Relaxed structures: R-3 ZnPdF6(01-12) on P3221 SiO2(10-10)

1 cell of ZnPdF6(01-12) on 1 of SiO2(10-10), with [2-1-10] along [1-210]; the film is strained by +0.7% and +0.2% in the plane and +0.0% along its normal. The learned potential PET-MAD placed the film on the substrate, for up to three pairs of terminations. DFT then relaxed up to 6 Å on each side of the interface, with the rest of the substrate held and the rest of the film rigid, and the same atoms of each slab alone.

The interface (36 F, 30 O, 6 Pd, 15 Si and 6 Zn atoms), relaxed in r2SCAN+rVV10:
93
Lattice="4.874 0 0 0 5.3827 0 0 0 57.6" pbc="T T F"
O 4.473 4.505 7.126
Si 4.843 3.753 8.377
O 4.135 2.419 8.919
O 1.075 4.196 9.473
O 2.128 1.178 10.063
Si 3.595 1.794 10.309
Si 1.16 5.38 10.584
O 4.555 0.599 10.815
O 3.562 2.972 11.411
O 1.696 4.76 11.968
Si 2.619 3.579 12.571
O 1.676 2.396 13.135
O 3.544 4.193 13.736
O 4.529 1.19 14.304
Si 1.132 1.794 14.53
Si 3.569 0 14.83
O 2.092 0.604 15.056
O 1.107 2.984 15.624
O 4.112 4.779 16.222
Si 0.173 3.588 16.791
O 4.112 2.398 17.359
O 1.107 4.193 17.957
O 2.092 1.19 18.525
Si 3.569 1.794 18.751
Si 1.132 0 19.051
O 4.529 0.604 19.277
O 3.544 2.984 19.846
O 1.675 4.779 20.443
Si 2.61 3.588 21.012
O 1.675 2.398 21.58
O 3.544 4.193 22.178
O 4.529 1.19 22.746
Si 1.132 1.794 22.972
Si 3.579 5.382 23.273
O 2.098 0.6 23.49
O 1.082 2.943 24.099
O 4.176 4.818 24.654
Si 0.297 3.707 25.28
O 4.284 2.739 26.189
O 1.43 4.401 26.199
O 2.24 1.419 26.938
Si 1.328 0.163 27.311
Si 3.728 1.87 27.422
O 4.667 0.547 27.538
F 1.968 4.96 28.658
O 3.607 2.68 28.806
F 0.094 0.6 30.172
F 0.892 3.213 30.199
Pd 4.153 2.276 30.619
Zn 1.676 4.926 30.817
F 2.551 1.291 31.044
F 3.353 3.953 31.146
F 4.766 1.998 32.459
F 0.836 4.723 32.582
F 3.149 0.085 33.72
F 2.419 2.841 33.746
Zn 4.052 1.794 34.292
Pd 1.61 4.486 34.318
F 0.81 0.761 34.859
F 0.057 3.507 34.874
F 3.286 1.568 36.143
F 2.383 4.246 36.053
F 0.735 2.306 37.321
F 4.853 5.055 37.337
Pd 4.051 1.331 37.891
Zn 1.612 4.021 37.889
F 3.247 2.989 38.443
F 2.494 0.352 38.457
F 4.819 1.091 39.637
F 0.849 3.796 39.726
F 2.416 1.9 40.92
F 3.172 4.534 40.904
Zn 4.049 0.866 41.473
Pd 1.614 3.558 41.474
F 0.057 2.58 42.04
F 0.81 5.217 42.026
F 2.383 3.319 43.22
F 3.286 0.641 43.309
F 0.735 1.379 44.488
F 4.853 4.128 44.503
Pd 4.054 0.404 45.047
Zn 1.601 3.091 45.088
F 3.242 2.054 45.623
F 2.513 4.798 45.643
F 4.87 0.162 46.769
F 0.862 2.866 46.933
F 2.453 0.985 48.221
F 3.136 3.682 48.232
Zn 4.114 5.354 48.559
Pd 1.597 2.639 48.749
F 0.06 1.597 49.287
F 0.718 4.274 49.297
F 2.304 2.438 50.456

The strained slab of R-3 ZnPdF6(01-12) alone (36 F, 6 Pd and 6 Zn atoms), relaxed in r2SCAN+rVV10:
48
Lattice="4.874 0 0 0 5.3827 0 0 0 34.56" pbc="T T F"
F 3.363 2.444 6.509
F 0.066 0.603 7.67
F 0.732 3.271 7.692
Pd 4.064 2.237 8.219
Zn 1.546 4.907 8.412
F 2.52 1.2 8.727
F 3.208 3.888 8.738
F 4.792 2.001 10.032
F 0.79 4.706 10.2
F 3.147 0.074 11.325
F 2.418 2.829 11.35
Zn 4.06 1.784 11.87
Pd 1.607 4.474 11.92
F 0.811 0.75 12.458
F 0.058 3.496 12.472
F 3.286 1.556 13.741
F 2.383 4.235 13.652
F 0.736 2.294 14.919
F 4.854 5.043 14.935
Pd 4.051 1.319 15.489
Zn 1.612 4.01 15.488
F 3.248 2.978 16.041
F 2.495 0.341 16.055
F 4.82 1.08 17.235
F 0.849 3.784 17.324
F 2.417 1.889 18.518
F 3.172 4.522 18.503
Zn 4.049 0.855 19.071
Pd 1.614 3.547 19.072
F 0.058 2.568 19.638
F 0.811 5.206 19.624
F 2.383 3.308 20.818
F 3.286 0.629 20.907
F 0.736 1.367 22.086
F 4.854 4.116 22.101
Pd 4.054 0.393 22.645
Zn 1.601 3.08 22.687
F 3.243 2.042 23.221
F 2.514 4.786 23.242
F 4.87 0.151 24.367
F 0.863 2.854 24.531
F 2.454 0.974 25.819
F 3.137 3.67 25.831
Zn 4.114 5.343 26.157
Pd 1.597 2.627 26.347
F 0.06 1.586 26.885
F 0.718 4.263 26.895
F 2.304 2.427 28.054

The interface (36 F, 30 O, 6 Pd, 15 Si and 6 Zn atoms), relaxed in r2SCAN+rVV10:
93
Lattice="4.874 0 0 0 5.3827 0 0 0 56" pbc="T T F"
O 0.984 3.945 6.772
O 2.753 0.761 7.01
Si 1.468 5.165 7.561
Si 3.839 1.584 7.779
O 0.406 1.032 7.867
O 3.558 2.802 8.723
O 1.97 4.863 9.125
Si 2.636 3.586 9.821
O 1.626 2.469 10.396
O 3.572 4.16 11.007
O 4.532 1.18 11.53
Si 1.129 1.802 11.775
Si 3.569 0 12.076
O 2.092 0.604 12.302
O 1.107 2.984 12.87
O 4.112 4.779 13.468
Si 0.173 3.588 14.036
O 4.112 2.398 14.605
O 1.107 4.193 15.203
O 2.092 1.19 15.771
Si 3.569 1.794 15.997
Si 1.132 0 16.297
O 4.529 0.604 16.523
O 3.544 2.984 17.091
O 1.675 4.779 17.689
Si 2.61 3.588 18.257
O 1.675 2.398 18.826
O 3.544 4.193 19.424
O 4.529 1.19 19.992
Si 1.132 1.794 20.218
Si 3.569 0 20.518
O 2.092 0.604 20.744
O 1.107 2.984 21.312
O 4.1 4.767 21.907
Si 0.195 3.609 22.488
O 4.176 2.398 23.088
O 1.155 4.277 23.594
O 2.197 1.197 24.381
Si 3.675 1.829 24.517
Si 1.202 5.368 24.791
O 4.629 0.643 25.043
O 3.702 3.098 25.529
O 1.63 4.589 26.134
Si 2.718 3.562 26.728
O 2.292 2.369 27.622
F 3.606 4.685 27.626
F 0.938 0.153 28.93
F 0.103 2.92 29.062
Zn 1.846 1.938 29.397
Pd 4.246 4.605 29.543
F 3.456 0.906 30.013
F 2.682 3.691 30.155
F 1.109 1.746 31.297
F 0.128 4.479 31.266
F 3.393 2.484 32.526
F 2.629 5.242 32.529
Pd 1.825 1.516 33.065
Zn 4.251 4.204 33.102
F 0.264 0.537 33.636
F 1.017 3.175 33.621
F 2.59 1.276 34.816
F 3.493 3.981 34.905
F 0.187 2.085 36.099
F 0.942 4.719 36.083
Zn 1.819 1.052 36.651
Pd 4.258 3.744 36.653
F 3.454 0.019 37.205
F 2.701 2.765 37.219
F 0.153 3.504 38.399
F 1.056 0.826 38.488
F 3.379 1.564 39.666
F 2.623 4.313 39.682
Pd 1.821 0.589 40.236
Zn 4.256 3.279 40.235
F 1.017 2.247 40.788
F 0.264 4.993 40.802
F 2.59 0.349 41.982
F 3.493 3.054 42.071
F 0.942 3.791 43.25
F 0.187 1.158 43.265
Pd 4.261 2.817 43.809
Zn 1.808 0.121 43.85
F 2.72 1.828 44.405
F 3.45 4.466 44.385
F 0.203 2.575 45.531
F 1.069 5.279 45.695
F 3.344 0.712 46.994
F 2.66 3.398 46.983
Zn 4.321 2.385 47.321
Pd 1.804 5.052 47.511
F 0.267 4.01 48.049
F 0.925 1.304 48.059
F 2.511 4.851 49.218
